Relaxed surfaces of Pb3Pd3Bi4 (I4/m)

Miller indices refer to the conventional cell with roughly a = 6.8 Å, c = 45.0 Å. A slab's termination, or an adsorbate's site, needn't be the most stable one. Unless it was free, the lattice is the bulk crystal's, which may come from another functional.

A (001) slab (16 Bi, 12 Pb and 12 Pd atoms), relaxed in r2SCAN+rVV10 with the first 24 atoms held:
40
Lattice="6.7573 0 0 0 6.7573 0 0 0 35.533" pbc="T T F"
Pb 2.26 1.153 11.646
Pb 5.604 2.26 11.646
Pb 1.153 4.497 11.646
Pb 4.497 5.604 11.646
Pd 0 0 13.139
Pd 3.379 3.379 13.21
Bi 1.677 1.686 14.868
Bi 5.072 1.677 14.868
Bi 1.686 5.08 14.868
Bi 5.08 5.072 14.868
Pd 3.379 0 16.554
Pd 0 3.379 16.554
Bi 1.693 1.689 18.284
Bi 5.068 1.693 18.284
Bi 1.689 5.064 18.284
Bi 5.064 5.068 18.284
Pd 0 0 19.963
Pd 3.379 3.379 19.986
Bi 1.686 1.689 21.664
Bi 5.068 1.686 21.664
Bi 1.689 5.071 21.664
Bi 5.071 5.068 21.664
Pd 3.379 0 23.395
Pd 0 3.379 23.395
Pd 0 0 7.575
Pb 4.554 1.227 8.695
Pb 1.227 2.203 8.695
Pb 5.531 4.554 8.695
Pb 2.203 5.531 8.695
Pd 0 0 10.337
Bi 1.683 1.699 25.081
Bi 5.059 1.683 25.081
Bi 1.699 5.074 25.081
Bi 5.074 5.059 25.081
Pd 0 0 26.69
Pd 3.379 3.379 26.704
Pb 4.64 1.257 28.295
Pb 1.257 2.117 28.295
Pb 5.5 4.64 28.295
Pb 2.117 5.5 28.295

A (001) slab (32 Bi, 24 Pb and 24 Pd atoms), relaxed in r2SCAN+rVV10 with the first 56 atoms held:
80
Lattice="6.7573 0 0 0 13.5146 0 0 0 37.0173" pbc="T T F"
Pb 2.26 1.153 11.646
Pb 5.604 2.26 11.646
Pb 1.153 4.497 11.646
Pb 4.497 5.604 11.646
Pb 2.26 7.91 11.646
Pb 5.604 9.017 11.646
Pb 1.153 11.254 11.646
Pb 4.497 12.361 11.646
Pd 0 0 13.139
Pd 0 6.757 13.139
Pd 3.379 3.379 13.21
Pd 3.379 10.136 13.21
Bi 1.677 1.686 14.868
Bi 5.072 1.677 14.868
Bi 1.686 5.08 14.868
Bi 5.08 5.072 14.868
Bi 1.677 8.443 14.868
Bi 5.072 8.435 14.868
Bi 1.686 11.837 14.868
Bi 5.08 11.829 14.868
Pd 3.379 0 16.554
Pd 0 3.379 16.554
Pd 3.379 6.757 16.554
Pd 0 10.136 16.554
Bi 1.693 1.689 18.284
Bi 5.068 1.693 18.284
Bi 1.689 5.064 18.284
Bi 5.064 5.068 18.284
Bi 1.693 8.447 18.284
Bi 5.068 8.45 18.284
Bi 1.689 11.822 18.284
Bi 5.064 11.825 18.284
Pd 0 0 19.963
Pd 3.379 3.379 19.986
Pd 0 6.757 19.963
Pd 3.379 10.136 19.986
Bi 1.686 1.689 21.664
Bi 5.068 1.686 21.664
Bi 1.689 5.071 21.664
Bi 5.071 5.068 21.664
Bi 1.686 8.447 21.664
Bi 5.068 8.443 21.664
Bi 1.689 11.829 21.664
Bi 5.071 11.825 21.664
Pd 3.379 0 23.395
Pd 0 3.379 23.395
Pd 3.379 6.757 23.395
Pd 0 10.136 23.395
Bi 1.701 1.693 25.081
Bi 5.064 1.701 25.081
Bi 1.693 5.056 25.081
Bi 5.056 5.064 25.081
Bi 1.701 8.45 25.081
Bi 5.064 8.459 25.081
Bi 1.693 11.813 25.081
Bi 5.056 11.821 25.081
Pd 6.744 0.005 7.591
Pb 4.55 1.269 8.697
Pb 1.242 2.206 8.7
Pb 5.565 4.599 8.736
Pb 2.16 5.583 8.743
Pb 4.606 7.927 8.739
Pb 1.188 8.921 8.748
Pb 5.509 11.313 8.708
Pb 2.19 12.262 8.687
Pd 0 6.754 10.244
Pd 0.001 0.002 10.341
Pd 3.379 3.378 26.566
Pd 3.379 10.136 26.71
Pd 6.742 0.006 26.752
Pd 0.015 6.75 26.752
Pb 4.434 1.046 28.27
Pb 1.084 2.195 28.278
Pb 5.684 4.552 28.274
Pb 2.326 5.716 28.266
Pb 4.704 8.05 28.308
Pb 1.279 8.927 28.334
Pb 5.474 11.348 28.339
Pb 2.054 12.222 28.312
Pd 3.381 3.384 29.287

A (103) slab (32 Bi, 24 Pb and 24 Pd atoms), relaxed in r2SCAN+rVV10 with the first 39 atoms held:
80
Lattice="6.7573 0 0 -3.3786 24.7299 0 0 0 28.8265" pbc="T T F"
Bi 1.689 5.283 11.473
Bi 5.064 5.284 11.469
Pd 3.379 17.854 11.562
Pd 3.379 10.638 12.023
Pb 1.119 16.027 12.005
Pd 0 3.013 12.301
Pb -1.119 22.354 12.32
Pd 3.379 20.528 12.763
Bi 1.689 8.369 12.852
Bi 5.071 8.367 12.855
Pb 4.532 15.574 13.015
Bi 1.677 0.781 13.154
Bi 5.072 0.778 13.162
Pb -1.143 18.686 13.285
Pd 0 13.688 13.394
Pd 3.379 6.144 13.708
Pd 3.379 23.244 13.984
Pb 2.148 18.274 14.202
Bi 1.693 11.479 14.266
Bi 5.056 11.482 14.259
Pb 1.119 21.409 14.423
Bi 5.068 3.901 14.548
Bi 1.693 3.899 14.551
Pd 0 9.254 15.105
Pb 2.226 14.657 15.055
Pd 3.379 1.628 15.383
Pb -2.226 20.955 15.433
Bi 1.686 6.983 15.937
Bi 5.068 6.981 15.94
Pb -1.119 14.203 16.065
Bi -1.693 24.133 16.222
Bi 1.701 24.13 16.229
Pb -2.148 17.338 16.287
Pd 3.379 12.368 16.505
Pd 0 4.738 16.78
Pd 0 21.924 17.095
Pb 1.143 16.926 17.203
Bi 1.701 10.101 17.334
Bi 5.064 10.104 17.326
Bi 2.062 13.385 8.022
Bi -1.491 13.983 8.088
Bi 1.55 6.453 8.477
Bi 5.155 6.484 8.483
Pb 2.308 17.317 8.812
Pd 0.006 11.892 9.241
Pd 0.634 15.203 9.388
Pd 3.376 4.408 9.471
Bi 1.718 9.656 9.691
Bi 5.065 9.67 9.721
Pb -1.353 17.032 9.726
Bi 1.713 2.168 10.049
Bi 5.089 2.197 10.003
Pb -2.425 20.174 10.096
Pd 3.385 14.984 10.198
Pd 0.003 7.523 10.662
Pb 1.162 19.679 11.019
Pd 3.429 0.112 11.079
Bi 1.761 12.826 11.209
Bi -1.718 12.853 11.183
Pb 2.368 22.882 11.219
Pb 2.182 20.164 17.373
Bi 1.628 2.497 17.644
Pd 3.355 15.143 17.623
Bi 5.125 2.493 17.659
Pd 3.386 7.938 17.931
Pb 1.168 13.304 18.226
Pd 0.01 0.168 18.287
Pb -0.992 19.612 18.458
Pd 3.34 17.917 18.712
Bi 1.587 5.976 18.992
Bi 5.162 5.965 18.992
Pd 3.37 3.963 19.071
Pb 4.307 12.918 19.17
Bi -1.64 22.933 19.351
Bi 1.73 22.875 19.372
Pb -1.168 16.001 19.482
Pd 3.506 20.714 19.703
Pb 2.45 15.722 20.352
Pb 1.376 18.943 20.587
Pb -2.201 18.559 21.285

A (114) slab (48 Bi, 36 Pb and 36 Pd atoms), relaxed in r2SCAN+rVV10:
120
Lattice="9.5562 0 0 4.7781 24.498 0 0 0 30.0052" pbc="T T F"
Pb 5.416 14.814 7.654
Bi 2.472 11.093 8.479
Bi 7.206 11.175 8.465
Pb 3.755 17.583 8.566
Pb 11.96 14.331 8.756
Bi 4.78 7.184 9.1
Bi 9.572 7.159 9.127
Pd 4.739 12.601 9.308
Pd 9.708 12.577 9.312
Pb 5.401 20.468 9.419
Pb 6.862 17.178 9.59
Bi 2.376 3.261 9.797
Bi 7.188 3.262 9.807
Pd 2.414 8.687 9.983
Pd 7.173 8.716 9.966
Pb 7.29 13.865 10.215
Pd 4.704 15.381 10.438
Bi 4.771 23.793 10.512
Bi 9.583 23.807 10.538
Pd 4.783 4.773 10.606
Pd 9.553 4.778 10.643
Bi 4.817 10.119 10.605
Bi 9.552 10.117 10.596
Pb 11.962 20.113 10.594
Pb 11.829 16.694 11.224
Pd 2.402 0.809 11.328
Pd 7.173 0.803 11.343
Bi 2.396 6.199 11.295
Bi 7.161 6.223 11.279
Pd 4.758 18.289 11.265
Bi 4.782 2.304 11.949
Bi 9.569 2.303 11.962
Pb 4.017 13.207 11.993
Pb 10.448 13.19 11.964
Pb 7.296 19.557 11.98
Pd 4.771 21.211 12.092
Pd 9.646 21.347 12.072
Pb 8.887 16.003 12.625
Bi 7.167 22.818 12.633
Bi 11.999 22.81 12.675
Bi 2.375 9.394 12.895
Bi 7.193 9.356 12.908
Pb 5.556 16.157 12.972
Pb 7.187 12.641 13.211
Pd 4.778 10.926 13.513
Pd 9.542 10.944 13.519
Bi 4.771 5.406 13.599
Bi 9.543 5.403 13.613
Pb 10.305 18.903 13.668
Pb 3.883 19 13.782
Bi 2.396 1.424 14.264
Bi 7.168 1.452 14.265
Pb 11.98 15.412 14.346
Pd 7.155 6.937 14.414
Pd 2.358 6.964 14.402
Pd 9.548 13.749 14.637
Bi 9.571 21.909 14.939
Pd 4.772 2.944 15.014
Pd 9.563 2.916 14.991
Bi 4.746 8.428 15.045
Pb 2.378 11.951 14.962
Pb 7.178 18.406 15.043
Bi 4.81 21.93 14.961
Bi 9.541 8.449 15.067
Pd 9.564 16.608 15.368
Pd 7.198 23.393 15.603
Pd 11.958 23.42 15.591
Bi 2.382 4.436 15.741
Bi 7.166 4.407 15.74
Pb 7.132 14.945 15.659
Pb 5.673 11.357 16.223
Pb 8.807 11.454 16.337
Bi 4.791 0.456 16.393
Bi 9.564 0.453 16.406
Pd 4.779 19.431 16.492
Pd 9.571 19.414 16.486
Pb 11.926 17.717 16.795
Pb 4 14.201 17.033
Bi 7.181 20.964 17.111
Bi 11.919 21.001 17.097
Bi 7.114 7.548 17.33
Bi 2.389 7.54 17.372
Pb 10.225 14.354 17.38
Pd 9.466 9.011 17.933
Pd 4.785 9.146 17.913
Bi 4.766 3.556 18.043
Pb 2.26 10.8 18.025
Pb 5.54 17.15 18.012
Pb 8.665 17.168 18.041
Bi 9.552 3.555 18.057
Pd 2.376 5.051 18.678
Pd 7.161 5.057 18.663
Pd 4.799 12.069 18.74
Bi 11.952 24.135 18.727
Bi 7.16 24.158 18.71
Pb 7.283 13.664 18.781
Pd 4.781 1.082 19.362
Pd 9.551 1.086 19.399
Pb 7.151 10.245 19.411
Bi 4.74 20.238 19.4
Bi 9.56 20.241 19.409
Bi 4.785 6.564 19.493
Bi 9.529 6.55 19.467
Pd 4.853 14.976 19.567
Pb 11.823 16.492 19.791
Pd 11.939 21.641 20.039
Pd 7.142 21.67 20.022
Bi 2.403 2.598 20.208
Bi 7.146 2.598 20.198
Pb 2.694 13.179 20.416
Pb 4.155 9.889 20.586
Pd 4.817 17.756 20.697
Pd 9.404 17.78 20.693
Bi 4.777 23.174 20.906
Bi 9.54 23.198 20.878
Pb 7.153 16.026 21.249
Pb 5.801 12.775 21.439
Bi 11.907 19.182 21.54
Bi 7.084 19.265 21.527
Pb 4.14 15.543 22.351

A (101) slab (32 Bi, 24 Pb and 24 Pd atoms), relaxed in r2SCAN+rVV10:
80
Lattice="6.7573 0 0 -3.3786 22.8089 0 0 0 27.3317" pbc="T T F"
Bi -1.412 12.554 7.532
Bi 1.687 12.662 7.583
Pb 2.524 19.051 7.739
Bi -1.756 15.67 7.936
Bi 1.679 15.803 8.006
Pb -2.347 21.781 8.028
Pb 5.731 1.781 8.051
Pd 0.311 7.368 8.565
Pb -1.197 18.81 8.819
Pd 3.51 11.102 8.96
Pb 1.255 21.731 8.978
Pb 1.791 1.85 9.239
Bi 1.952 5.291 9.243
Bi 5.21 5.617 9.332
Pd 3.999 3.267 9.494
Pd 0.03 14.095 9.544
Bi 5.25 9.017 9.79
Bi 1.949 8.969 9.907
Pd 3.331 17.218 9.887
Pd 3.407 20.168 10.311
Pd 6.665 0.293 10.626
Pd -0.142 3.421 10.685
Bi -1.593 12.195 10.928
Bi 1.744 12.199 10.866
Pb 1.075 18.671 11.039
Pd 3.471 6.905 11.201
Pb -1.122 21.599 11.314
Bi -1.691 15.5 11.381
Bi 1.696 15.477 11.475
Pb 4.409 1.638 11.648
Pd 0.082 10.157 11.919
Pb -2.235 18.546 12.328
Bi 1.66 4.89 12.435
Bi 5.053 4.882 12.592
Pb 2.04 21.389 12.577
Pb 1.098 1.654 12.792
Pd 3.388 13.573 12.868
Bi 5.1 8.271 13.143
Bi 1.756 8.236 13.189
Pd 0.009 16.941 13.307
Pd 3.37 2.865 14.025
Bi 1.622 11.57 14.143
Bi 5.036 11.535 14.188
Pd -0.009 6.233 14.464
Pb 2.281 18.152 14.54
Bi -1.675 14.924 14.739
Pb -2.04 21.226 14.755
Bi 1.718 14.916 14.896
Pb 5.613 1.26 15.004
Pd 3.297 9.649 15.412
Pb -1.03 18.168 15.684
Bi 1.683 4.329 15.856
Bi 5.069 4.306 15.95
Pb 1.122 21.016 16.018
Pd -0.092 12.901 16.131
Pb 2.304 1.135 16.293
Bi 4.972 7.611 16.404
Bi 1.635 7.607 16.466
Pd 3.52 16.385 16.647
Pd 3.471 19.513 16.706
Pd 3.351 22.447 17.021
Pd 0.048 2.588 17.445
Bi 1.429 10.837 17.425
Bi 4.886 10.789 17.542
Pd 3.348 5.711 17.788
Pd -0.62 16.539 17.838
Bi -1.832 14.189 18
Bi 1.427 14.515 18.089
Pb 1.588 17.956 18.093
Pd -0.131 8.704 18.372
Pb -1.255 20.884 18.354
Pb 4.575 0.996 18.513
Pd 3.067 12.438 18.767
Bi 1.699 4.003 19.326
Pb -2.352 18.025 19.281
Pb 2.347 20.834 19.304
Bi 5.134 4.136 19.396
Pb 0.854 0.755 19.593
Bi 1.692 7.145 19.749
Bi 4.791 7.252 19.8

A (118) slab (48 Bi, 36 Pb and 36 Pd atoms), relaxed in r2SCAN+rVV10:
120
Lattice="9.5562 0 0 4.7781 29.5655 0 0 0 26.4226" pbc="T T F"
Pb 2.369 5.749 7.605
Pb 8.822 1.051 7.869
Pb 7.197 5.208 8.134
Bi 4.772 9.486 8.1
Bi 9.537 9.534 8.099
Bi 2.375 13.585 8.463
Bi 7.148 13.584 8.483
Pd 9.543 6.72 8.833
Pd 4.755 6.629 8.862
Bi 4.748 17.581 8.908
Bi 9.523 17.61 8.903
Pb 2.214 0.171 9.037
Pd 2.377 10.803 9.223
Pd 7.159 10.795 9.224
Pd 4.659 28.162 9.24
Pb 4.246 3.727 9.339
Bi 7.195 21.62 9.265
Bi 11.852 21.623 9.312
Pb 0.731 3.709 9.449
Pb 10.346 25.391 9.639
Pb 13.63 25.509 9.578
Pd 4.763 14.835 9.668
Pd 9.529 14.843 9.66
Bi 2.381 8.01 9.793
Bi 7.143 7.963 9.784
Pb 11.74 29.198 9.946
Pd 7.136 18.865 10.082
Pd 11.898 18.86 10.093
Bi 4.769 12.053 10.21
Bi 9.545 12.067 10.213
Pd 4.806 22.903 10.422
Pb 7.24 2.921 10.542
Pd 9.482 22.858 10.542
Pd 9.575 1.132 10.654
Bi 7.147 16.089 10.67
Bi 11.926 16.072 10.66
Pb 7.181 24.542 10.8
Bi 4.743 20.132 11.034
Bi 9.514 20.105 11.101
Pb 8.793 27.822 11.103
Bi 4.793 6.244 11.646
Bi 9.536 6.254 11.657
Pb 5.486 27.92 11.778
Pb 2.472 1.791 11.885
Pb 11.982 23.498 11.908
Pd 4.764 3.473 12.228
Bi 2.394 10.437 12.171
Bi 7.165 10.424 12.169
Pd 9.6 3.457 12.344
Pb 11.889 26.965 12.449
Pd 9.624 25.175 12.513
Bi 4.759 14.55 12.628
Bi 9.555 14.55 12.633
Pd 2.388 7.523 12.686
Pd 7.179 7.528 12.707
Pb 5.511 0.756 12.97
Bi 11.946 18.645 13.061
Bi 7.142 18.7 13.055
Pb 8.652 0.827 13.25
Pd 4.784 11.696 13.217
Pd 9.55 11.692 13.206
Pb 5.682 22.561 13.173
Bi 2.388 4.743 13.362
Bi 7.193 4.688 13.367
Pb 8.823 22.632 13.453
Pd 7.155 15.86 13.715
Pd 11.946 15.864 13.737
Bi 4.779 8.838 13.79
Bi 9.575 8.838 13.794
Pd 9.489 27.779 13.91
Pb 7.223 25.988 13.973
Pd 4.735 19.931 14.079
Pd 9.57 19.915 14.194
Bi 2.384 12.951 14.252
Bi 7.169 12.964 14.253
Pb 11.862 21.597 14.537
Pb 7.13 29.455 14.514
Pb 4.07 25.033 14.645
Bi 4.798 17.134 14.766
Bi 9.542 17.143 14.777
Bi 4.82 3.283 15.321
Pb 10.32 25.132 15.319
Bi 9.592 3.256 15.389
Pb 11.932 28.411 15.622
Bi 2.409 7.316 15.762
Bi 7.187 7.299 15.753
Pd 4.76 22.256 15.769
Pd 4.852 0.53 15.881
Pb 7.094 20.467 15.881
Pd 9.528 0.484 16
Bi 4.789 11.321 16.21
Bi 9.565 11.335 16.213
Pd 2.437 4.528 16.33
Pd 7.198 4.523 16.34
Pb 7.372 23.755 16.477
Bi 7.192 15.425 16.639
Bi 11.953 15.378 16.63
Pd 4.806 8.545 16.762
Pd 9.572 8.553 16.755
Pb 5.483 27.444 16.844
Pb 8.766 27.562 16.784
Pb 4.047 19.679 16.974
Bi 2.483 1.765 17.111
Pb 10.089 19.661 17.084
Bi 7.14 1.768 17.158
Pd 2.401 12.585 17.2
Pd 7.175 12.593 17.199
Pd 4.897 24.791 17.183
Pb 12.12 23.217 17.386
Bi 4.811 5.778 17.52
Bi 9.587 5.807 17.514
Pd 4.792 16.668 17.59
Pd 9.58 16.759 17.561
Bi 7.187 9.804 17.94
Bi 2.404 9.803 17.96
Bi 4.797 13.854 18.323
Bi 9.562 13.902 18.323
Pb 7.138 18.179 18.288
Pb 5.512 22.337 18.554
Pb 11.966 17.638 18.818

A (105) slab (32 Bi, 24 Pb and 24 Pd atoms), relaxed in r2SCAN+rVV10 with the first 32 atoms held:
80
Lattice="6.7573 0 0 -3.3786 28.1818 0 0 0 27.0233" pbc="T T F"
Pd 3.379 25.77 11.506
Pd 3.379 9.102 11.686
Pb -1.119 10.981 11.653
Pb 5.614 7.191 11.792
Bi -1.693 23.373 11.82
Bi 1.689 23.37 11.823
Pd 3.379 20.998 12.153
Bi -1.689 18.64 12.501
Bi 1.686 18.642 12.499
Pb 2.226 2.872 12.639
Pb 2.148 6.589 12.597
Pd 3.379 16.244 12.813
Bi 1.693 13.875 13.164
Bi 5.056 13.879 13.158
Pb 5.639 2.208 13.525
Pb 1.119 9.599 13.499
Pd 3.379 11.486 13.471
Pd 3.379 0.322 13.552
Bi -1.677 26.11 13.865
Bi 1.686 26.114 13.859
Pd 0 23.745 14.21
Pb 4.609 5.219 14.426
Pb 4.532 8.935 14.385
Bi -1.689 21.349 14.522
Bi 1.693 21.347 14.525
Pd 0 18.991 14.871
Pb 1.143 4.616 15.231
Bi -1.686 16.616 15.203
Bi 1.689 16.619 15.2
Pd 3.379 2.705 15.337
Pb 1.119 0.826 15.371
Pd 0 14.219 15.518
Pb 2.268 6.421 7.433
Pb 5.406 5.911 8.054
Bi 1.73 1.664 8.292
Bi 4.997 1.733 8.313
Pd 3.265 3.956 8.494
Pb 4.361 8.979 8.979
Pd -0.005 27.647 9.042
Bi -1.636 25.323 9.093
Bi 1.663 25.326 9.093
Bi 1.644 20.685 9.749
Pd 0.005 23.046 9.676
Pb 1.184 8.52 9.777
Bi -1.649 20.69 9.752
Pb 1.023 4.784 9.957
Pd 3.42 6.495 10.111
Pd -0.005 18.408 10.328
Bi -1.689 16.064 10.4
Bi 1.722 16.091 10.379
Pd 0.059 2.171 10.591
Pb 2.229 11.649 10.794
Pb 4.629 3.999 10.869
Pd 0.042 13.934 11.009
Bi 1.741 28.115 11.142
Bi -1.707 28.101 11.189
Bi 5.085 11.888 15.835
Bi 1.638 11.874 15.881
Pd 3.337 26.055 16.015
Pb 4.529 0.158 16.229
Pb 2.129 7.809 16.154
Pd -0.059 9.637 16.433
Bi -1.689 23.925 16.623
Bi 1.657 23.898 16.644
Pd 3.383 21.581 16.695
Pd 3.338 5.312 16.913
Pb 5.734 7.023 17.066
Pb 5.573 3.287 17.246
Pd 3.374 16.943 17.348
Bi -1.73 19.299 17.271
Bi 1.734 19.304 17.274
Bi -1.743 14.666 17.93
Bi 1.716 14.663 17.93
Pb 2.396 2.829 18.045
Pd 3.384 12.342 17.982
Pd 3.492 7.851 18.529
Bi 1.761 10.074 18.71
Bi 5.027 10.143 18.732
Pb 1.351 5.896 18.97
Pb 4.49 5.387 19.59

A (116) slab (48 Bi, 36 Pb and 36 Pd atoms), relaxed in r2SCAN+rVV10 with the first 40 atoms held:
120
Lattice="9.5562 0 0 0 26.7265 0 0 0 25.7311" pbc="T T F"
Pb 5.561 7.593 11.263
Pb 8.773 7.566 11.304
Pb 7.105 10.969 11.449
Bi 2.4 3.575 11.577
Bi 7.156 3.582 11.567
Pd 0 12.587 11.635
Pb 7.143 14.26 11.771
Bi 0.003 26.141 11.754
Bi 4.776 26.139 11.758
Bi 2.387 22.007 11.957
Bi 7.17 22.005 11.961
Bi 4.784 17.847 12.134
Bi 9.55 17.835 12.152
Pd 0 4.977 12.46
Pd 4.778 5.037 12.499
Pb 2.365 6.718 12.639
Pd 2.389 0.874 12.684
Pd 7.167 0.874 12.684
Pb 4.067 10.102 12.813
Pb 0.711 10.036 12.918
Pd 0 23.442 12.872
Pd 4.778 23.423 12.859
Pd 2.389 19.264 13.047
Pd 7.167 19.264 13.047
Pb 2.414 13.42 13.092
Pd 0 15.101 13.232
Pd 4.778 15.161 13.271
Bi 4.784 2.303 13.579
Bi 9.55 2.291 13.597
Bi 2.391 24.857 13.774
Bi 7.165 24.86 13.77
Pb 7.192 5.878 13.96
Bi 0.003 20.726 13.973
Bi 4.776 20.723 13.978
Pd 4.778 7.551 14.096
Bi 2.378 16.563 14.155
Bi 7.178 16.557 14.164
Pb 7.229 9.169 14.282
Pb 5.561 12.572 14.427
Pb 8.773 12.546 14.468
Pb 0.858 9.802 7.34
Bi 7.255 5.945 7.488
Bi 2.421 5.974 7.471
Pb 4.108 9.909 7.521
Pb 2.494 13.319 7.474
Bi 0.006 1.869 7.648
Bi 4.788 1.872 7.662
Pb 2.391 16.764 7.891
Bi 2.392 24.543 7.855
Bi 7.158 24.525 7.872
Pd 4.645 14.997 8.074
Bi 4.755 20.404 8.121
Bi 9.532 20.451 8.089
Pb 7.299 9.099 8.318
Pd 0.022 7.335 8.524
Pd 4.917 7.36 8.464
Pd 2.408 3.325 8.647
Pd 7.18 3.306 8.639
Pb 8.996 12.491 8.674
Pd 0.001 25.966 8.803
Pd 4.779 25.966 8.814
Pb 5.529 12.473 8.869
Pb 7.093 16.082 8.913
Pd 2.375 21.863 9.017
Pd 7.163 21.862 9.034
Pd 9.555 17.76 9.236
Pd 4.711 17.69 9.259
Bi 0.027 4.674 9.438
Bi 4.792 4.717 9.435
Bi 2.393 0.645 9.622
Bi 7.17 0.638 9.624
Pb 2.447 8.206 9.799
Bi 4.769 23.287 9.811
Bi 9.554 23.293 9.815
Bi 7.143 19.16 10.025
Pd 9.478 10.026 10.117
Bi 2.357 19.198 10.053
Pb 2.408 11.547 10.163
Pb 0.601 15.088 10.257
Pb 3.818 15.093 10.596
Pb 0.96 5.045 15.136
Pb 4.177 5.05 15.474
Pb 2.37 8.591 15.568
Pd 4.856 10.112 15.615
Bi 2.421 0.94 15.678
Bi 7.191 0.978 15.706
Pb 2.331 11.933 15.932
Bi 0.009 23.578 15.92
Bi 4.78 23.572 15.916
Bi 2.385 19.493 16.109
Bi 7.164 19.501 16.107
Bi 9.542 15.421 16.297
Bi 4.751 15.464 16.293
Pd 0.067 2.449 16.472
Pd 4.779 2.379 16.495
Pd 2.403 25.002 16.714
Pd 7.172 25.003 16.697
Pb 7.242 4.057 16.818
Pb 8.806 7.666 16.862
Pd -0.001 20.898 16.917
Pd 4.777 20.899 16.928
Pb 5.338 7.647 17.057
Pd 2.37 16.813 17.084
Pd 7.155 16.833 17.092
Pd 4.757 12.804 17.207
Pd 9.417 12.778 17.267
Pb 7.035 11.04 17.413
Bi 4.802 26.414 17.642
Bi 0.023 26.461 17.61
Pd 0.133 5.141 17.657
Pb 2.387 3.374 17.84
Bi 2.387 22.322 17.876
Bi 7.177 22.339 17.859
Bi 4.772 18.269 18.084
Bi 9.547 18.266 18.069
Pb 0.67 10.229 18.21
Bi 7.079 14.193 18.243
Pb 2.284 6.819 18.257
Bi 2.357 14.164 18.26
Pb 3.92 10.336 18.391

A (110) slab (48 Bi, 36 Pb and 36 Pd atoms), relaxed in r2SCAN+rVV10 with the first 58 atoms held:
120
Lattice="9.5562 0 0 -4.7781 22.5573 0 0 0 28.9182" pbc="T T F"
Pb 4.067 0 12.008
Pb 5.561 2.95 12.046
Pb 0.783 19.607 12.046
Pb 0.711 0 12.132
Pb 8.773 2.95 12.095
Bi 0.006 6.172 12.059
Bi 4.772 6.172 12.081
Pd 2.389 7.858 12.07
Pd 7.167 7.858 12.07
Bi -0.003 9.589 12.072
Bi 4.781 9.589 12.068
Bi 0.003 12.969 12.068
Bi 4.776 12.969 12.072
Pd -2.389 14.699 12.07
Pd 2.389 14.699 12.07
Bi -0.006 16.385 12.081
Bi 4.784 16.385 12.059
Pb 3.995 19.607 12.095
Pb 7.229 0 13.748
Pb 2.365 2.95 13.676
Pb -2.414 19.607 13.676
Pd 4.778 1.466 14.459
Pd 4.778 4.444 14.459
Pd 0 4.515 14.459
Bi 2.4 6.172 14.465
Bi 7.156 6.172 14.453
Bi 2.387 9.589 14.457
Bi 7.17 9.589 14.462
Pd 0 11.29 14.459
Pd 4.778 11.267 14.459
Bi -2.391 12.969 14.457
Bi 2.391 12.969 14.462
Bi -2.378 16.385 14.465
Bi 2.378 16.385 14.453
Pd 4.778 18.043 14.459
Pd 0 18.114 14.459
Pd 0 21.092 14.459
Pb 2.327 0 15.17
Pb 7.192 2.95 15.242
Pb 2.414 19.607 15.242
Pb 8.845 0 16.786
Pb 0.783 2.95 16.824
Bi 4.784 6.172 16.837
Pd 2.389 7.858 16.848
Pd 7.167 7.858 16.848
Bi 0.003 9.589 16.846
Bi 4.781 12.969 16.846
Pd -2.389 14.699 16.848
Pd 2.389 14.699 16.848
Bi 0.006 16.385 16.837
Pb -3.995 19.607 16.824
Pb 5.489 0 16.91
Pb 3.995 2.95 16.873
Bi -0.006 6.172 16.859
Bi 4.776 9.589 16.851
Bi -0.003 12.969 16.851
Bi 4.772 16.385 16.859
Pb -0.783 19.607 16.873
Bi -0.015 6.285 7.308
Bi 4.78 9.431 7.278
Bi 0.002 9.485 7.283
Bi 0.007 13.117 7.275
Bi 4.781 13.064 7.284
Bi 4.769 16.263 7.313
Pb 8.456 0.006 7.435
Pb 0.633 2.887 7.422
Bi 4.777 6.251 7.379
Bi 0.003 16.297 7.38
Pb 5.378 19.672 7.414
Pd 2.379 7.83 7.601
Pd 7.175 7.823 7.622
Pd -2.393 14.717 7.603
Pd 2.401 14.73 7.625
Pb -2.732 22.55 8.454
Pb 7.116 2.872 8.64
Pb 2.326 19.687 8.636
Pd -0.002 11.28 9.589
Pd 4.775 11.273 9.59
Pd -0.031 4.419 9.705
Pd 4.837 4.489 9.699
Bi 2.379 6.015 9.706
Bi 2.387 9.617 9.708
Bi 7.168 9.635 9.708
Bi -2.389 12.933 9.71
Bi 2.39 12.918 9.71
Bi -2.402 16.538 9.705
Pd 0.054 18.064 9.699
Pd 4.746 18.138 9.705
Bi 7.197 6.046 9.761
Bi 2.419 16.513 9.76
Pd -0.1 1.463 9.859
Pd 4.668 21.094 9.859
Pb 6.966 0.002 10.33
Pb 2.474 2.772 10.302
Pb -2.312 19.782 10.301
Pb 2.577 -0.001 18.598
Pb 7.086 2.983 18.563
Pb 2.306 19.575 18.569
Pd 0.09 1.466 19.013
Pd 0.003 11.272 19.037
Pd 4.78 11.286 19.036
Pd 4.863 21.092 19.015
Pd 0.032 4.48 19.085
Pd 4.664 4.554 19.075
Pd -0.109 18.001 19.078
Pd 4.816 18.078 19.082
Bi 2.326 6.201 19.24
Bi -2.448 16.353 19.242
Bi 7.15 6.16 19.26
Bi 7.167 9.638 19.274
Bi 2.39 9.669 19.26
Bi -2.388 12.889 19.261
Bi 2.389 12.919 19.276
Bi 2.378 16.399 19.259
Pb 2.358 3.024 20.174
Pb -2.414 19.538 20.16
Pb 7.457 0.002 20.266
Pb 0.983 0.003 21.437
Pb 8.856 2.952 21.365
Pb 4.087 19.603 21.365
